Relaxed crystal structures

Co2NiGaSn2 (Cmmm), relaxed in r2SCAN:
{"group": "Cmmm", "cell": {"a": 5.091, "b": 8.869, "c": 4.316}, "sites": [["Ga", "2a", 0, 0, 0], ["Ni", "2b", 0.5, 0, 0], ["Co", "4e", 0.25, 0.25, 0], ["Sn", "4j", 0, 0.3322, 0.5]]}

Ni9In6Ga2Sn (P6/mmm), relaxed in r2SCAN:
{"group": "P6/mmm", "cell": {"a": 8.794, "c": 4.401}, "sites": [["Ni", "3f", 0.5, 0, 0], ["Ni", "6l", 0.1706, 0.3412, 0], ["Sn", "1a", 0, 0, 0], ["Ga", "2c", "1/3", "2/3", 0], ["In", "6k", 0.3345, 0, 0.5]]}

Ni3ZnInGa (P-6m2), relaxed in PBEsol:
{"group": "P-6m2", "cell": {"a": 5.09, "c": 3.911}, "sites": [["Ni", "3j", 0.4998, 0.5002, 0], ["In", "1a", 0, 0, 0], ["Ga", "1d", "1/3", "2/3", 0.5], ["Zn", "1f", "2/3", "1/3", 0.5]]}

Ni3In2Ga (P-6m2), relaxed in PBEsol:
{"group": "P-6m2", "cell": {"a": 5.154, "c": 4.106}, "sites": [["Ni", "3j", 0.4938, 0.5062, 0], ["In", "1a", 0, 0, 0], ["Ga", "1d", "1/3", "2/3", 0.5], ["In", "1f", "2/3", "1/3", 0.5]]}
